Relaxed structures: Fd-3m ZnGa2O4(110) on Pbam Bi2Al4O9(100)

1 cell of ZnGa2O4(110) on 1 of Bi2Al4O9(100), with [1-10] along [001]; the film is strained by −2.6% and −3.5% in the plane and +2.6% along its normal. The learned potential PET-MAD placed the film on the substrate, for up to three pairs of terminations. DFT then relaxed up to 6 Å on each side of the interface, with the rest of the substrate held and the rest of the film rigid, and the same atoms of each slab alone.

The interface (20 Al, 10 Bi, 28 Ga, 101 O and 14 Zn atoms), relaxed in r2SCAN+rVV10:
173
Lattice="5.6766 0 0 0 8.1016 0 0 0 56" pbc="T T F"
Bi 0.001 1.064 6.899
O 0.001 7.503 8.112
O 1.371 1.789 8.223
O 4.304 1.779 8.227
O 2.837 7.452 8.313
Al 2.838 2.262 8.996
Al 1.436 7.83 9.277
Al 4.241 7.832 9.274
O 2.837 3.84 9.617
O 2.834 0.953 10.317
O 5.676 0.478 10.35
O 1.448 6.399 10.419
O 4.227 6.402 10.419
Al 2.839 5.299 10.542
Bi 0 2.693 10.669
Bi 5.676 6.749 11.944
Al 2.837 1.318 12.088
O 0 4.592 12.131
O 2.838 4.758 12.211
O 1.407 2.356 12.267
O 4.268 2.356 12.264
O 2.838 0 13.232
Al 1.477 4.051 13.232
Al 4.199 4.051 13.232
O 1.421 5.721 14.206
O 4.256 5.721 14.206
O 2.838 3.345 14.289
O 0 3.496 14.334
Al 2.838 6.788 14.377
Bi 0 1.337 14.516
Bi 0 5.388 15.795
Al 2.838 2.737 15.935
O 2.838 7.396 16.022
O 0 7.547 15.978
O 1.421 1.67 16.106
O 4.256 1.67 16.106
Al 1.477 0 17.08
Al 4.199 0 17.08
O 2.838 4.051 17.08
O 2.838 0.706 18.137
O 1.421 6.432 18.053
O 4.256 6.432 18.053
O 0 0.554 18.181
Al 2.838 5.364 18.224
Bi 0 2.713 18.364
Bi 0 6.764 19.643
Al 2.838 1.313 19.783
O 0 4.605 19.826
O 2.838 4.757 19.87
O 1.421 2.381 19.954
O 4.256 2.381 19.954
O 2.838 0 20.927
Al 1.477 4.051 20.927
Al 4.199 4.051 20.927
O 2.829 3.318 21.93
O 4.269 5.715 21.888
O 1.425 5.76 21.907
O 0.013 3.492 22.035
Al 2.868 6.775 22.076
Bi 5.625 1.338 22.194
Bi 0.03 5.355 23.52
Al 2.695 2.769 23.58
O 1.391 1.573 23.746
O 4.163 1.771 23.743
O 5.573 7.619 23.762
O 2.938 7.168 23.888
O 2.376 4.229 24.448
Al 4.135 0.299 24.754
Al 1.238 0.131 24.948
Al 2.779 5.731 25.144
O 1.341 6.504 25.718
O 2.71 0.805 25.824
O 4.363 5.656 25.829
O 5.401 0.414 26.097
Bi 5.429 6.638 27.253
Ga 3.05 0.993 27.639
O 3.041 2.918 27.894
O 3.37 7.285 27.852
O 1.73 1.137 29.159
O 1.455 4.948 29.249
Zn 2.944 6.106 29.248
O 4.358 1.209 29.256
Ga 1.714 3.119 29.264
Ga 4.332 3.137 29.293
O 4.517 4.967 29.297
Zn 0.193 0.191 29.59
O 0.197 3.072 30.501
Ga 3.034 1.004 30.739
O 3.002 2.931 30.692
Ga 0.175 5.061 30.664
O 0.175 6.997 30.926
O 3.007 7.184 30.919
O 1.714 0.935 32.243
Zn 0.179 2.111 32.236
O 1.45 5.126 32.249
O 4.321 0.932 32.258
Zn 3.01 4.02 32.292
O 4.577 5.121 32.253
Ga 1.599 7.071 32.273
Ga 4.425 7.064 32.27
O 0.175 6.995 33.615
O 3.013 7.163 33.616
Ga 3.014 1.003 33.76
Ga 0.175 5.053 33.762
O 3.013 2.946 33.906
O 0.175 3.111 33.906
O 1.721 1.075 35.27
O 4.305 1.076 35.27
Ga 1.595 3.027 35.27
Ga 4.432 3.028 35.27
O 1.467 4.979 35.27
O 4.56 4.981 35.27
Zn 3.013 6.128 35.271
Zn 0.174 8.03 35.269
O 3.013 2.944 36.634
O 0.175 3.112 36.635
Ga 3.014 1.002 36.78
Ga 0.175 5.054 36.778
O 0.175 6.996 36.925
O 3.013 7.161 36.924
O 1.722 0.93 38.288
O 4.306 0.928 38.288
Zn 0.175 2.077 38.289
Zn 3.013 3.979 38.288
O 1.466 5.127 38.288
O 4.56 5.126 38.289
Ga 1.593 7.079 38.289
Ga 4.433 7.078 38.289
O 0.175 6.995 39.652
O 3.013 7.163 39.653
Ga 3.014 1.003 39.797
Ga 0.175 5.053 39.799
O 3.013 2.946 39.943
O 0.175 3.111 39.943
O 1.721 1.075 41.307
O 4.305 1.076 41.307
Ga 1.595 3.027 41.307
Ga 4.432 3.028 41.307
O 1.467 4.979 41.307
O 4.56 4.981 41.306
Zn 3.013 6.128 41.307
Zn 0.174 8.03 41.306
O 3.013 2.944 42.671
O 0.175 3.112 42.671
Ga 3.014 1.002 42.817
Ga 0.175 5.054 42.815
O 0.175 6.996 42.962
O 3.013 7.161 42.961
O 1.699 0.93 44.304
O 4.327 0.93 44.303
Zn 0.175 2.122 44.337
Zn 3.012 4.048 44.271
O 1.443 5.124 44.329
O 4.582 5.123 44.33
Ga 1.61 7.052 44.32
Ga 4.416 7.051 44.32
O 0.175 6.994 45.655
O 3.014 7.191 45.71
Ga 3.013 1.003 45.752
O 3.014 2.919 45.866
Ga 0.176 5.095 45.955
O 0.176 3.098 46.065
Zn 0.175 0.085 47.057
O 1.664 1.174 47.293
O 4.365 1.175 47.29
Ga 1.702 3.158 47.258
Ga 4.326 3.157 47.255
O 1.527 4.973 47.301
O 4.5 4.972 47.299
Zn 3.015 6.154 47.67
Ga 3.017 0.954 48.651
O 3.015 2.833 48.69
O 3.017 7.382 49.12

The strained slab of Fd-3m ZnGa2O4(110) alone (28 Ga, 56 O and 14 Zn atoms), relaxed in r2SCAN+rVV10:
98
Lattice="5.6766 0 0 0 8.1016 0 0 0 35.84" pbc="T T F"
O 3.016 7.381 7.098
O 3.015 2.832 7.518
Ga 3.015 0.954 7.558
Zn 3.015 6.168 8.559
O 1.667 1.168 8.918
O 4.363 1.168 8.918
Ga 1.703 3.161 8.949
Ga 4.326 3.161 8.949
O 1.531 4.977 8.919
O 4.498 4.977 8.919
Zn 0.176 0.081 9.143
O 0.177 3.097 10.14
O 3.014 2.919 10.337
Ga 0.176 5.095 10.255
Ga 3.014 1.002 10.454
O 3.014 7.186 10.498
O 0.176 6.997 10.553
O 1.703 0.928 11.905
O 4.326 0.928 11.905
Zn 0.176 2.116 11.87
Zn 3.014 4.04 11.932
O 1.446 5.122 11.881
O 4.583 5.121 11.881
Ga 4.418 7.05 11.889
Ga 1.61 7.05 11.889
O 0.176 6.993 13.246
O 3.014 7.161 13.247
Ga 3.014 1.001 13.391
Ga 0.176 5.051 13.393
O 3.014 2.943 13.537
O 0.176 3.108 13.537
O 1.722 1.073 14.901
O 4.306 1.074 14.901
Ga 1.595 3.025 14.902
Ga 4.433 3.026 14.901
O 1.468 4.977 14.901
O 4.561 4.979 14.901
Zn 3.014 6.126 14.902
Zn 0.175 8.028 14.9
O 3.014 2.942 16.265
O 0.176 3.11 16.266
Ga 3.014 1 16.411
Ga 0.176 5.052 16.409
O 0.176 6.994 16.556
O 3.014 7.159 16.555
O 1.723 0.928 17.919
O 4.306 0.926 17.919
Zn 0.176 2.075 17.92
Zn 3.014 3.977 17.918
O 1.467 5.125 17.919
O 4.561 5.124 17.92
Ga 1.595 7.077 17.92
Ga 4.434 7.076 17.92
O 0.176 6.993 19.283
O 3.014 7.161 19.284
Ga 3.014 1.001 19.427
Ga 0.176 5.051 19.43
O 3.014 2.943 19.574
O 0.176 3.108 19.574
O 1.722 1.073 20.938
O 4.306 1.074 20.938
Ga 1.595 3.025 20.938
Ga 4.433 3.026 20.938
O 1.468 4.977 20.938
O 4.561 4.979 20.937
Zn 3.014 6.126 20.938
Zn 0.175 8.028 20.937
O 3.014 2.942 22.302
O 0.176 3.11 22.303
Ga 3.014 1 22.448
Ga 0.176 5.052 22.446
O 0.176 6.994 22.593
O 3.014 7.159 22.592
O 1.7 0.927 23.935
O 4.328 0.928 23.934
Zn 3.013 4.046 23.902
Zn 0.176 2.12 23.968
O 1.444 5.122 23.96
O 4.583 5.121 23.96
Ga 1.611 7.05 23.951
Ga 4.417 7.049 23.951
O 0.176 6.992 25.286
O 3.014 7.189 25.341
Ga 3.014 1.001 25.383
O 3.014 2.917 25.497
Ga 0.177 5.093 25.586
O 0.177 3.096 25.695
Zn 0.176 0.082 26.688
O 1.665 1.172 26.924
O 4.366 1.173 26.921
Ga 1.703 3.156 26.889
Ga 4.327 3.155 26.886
O 1.528 4.971 26.932
O 4.501 4.97 26.93
Zn 3.016 6.152 27.301
Ga 3.018 0.952 28.282
O 3.016 2.831 28.32
O 3.018 7.38 28.751
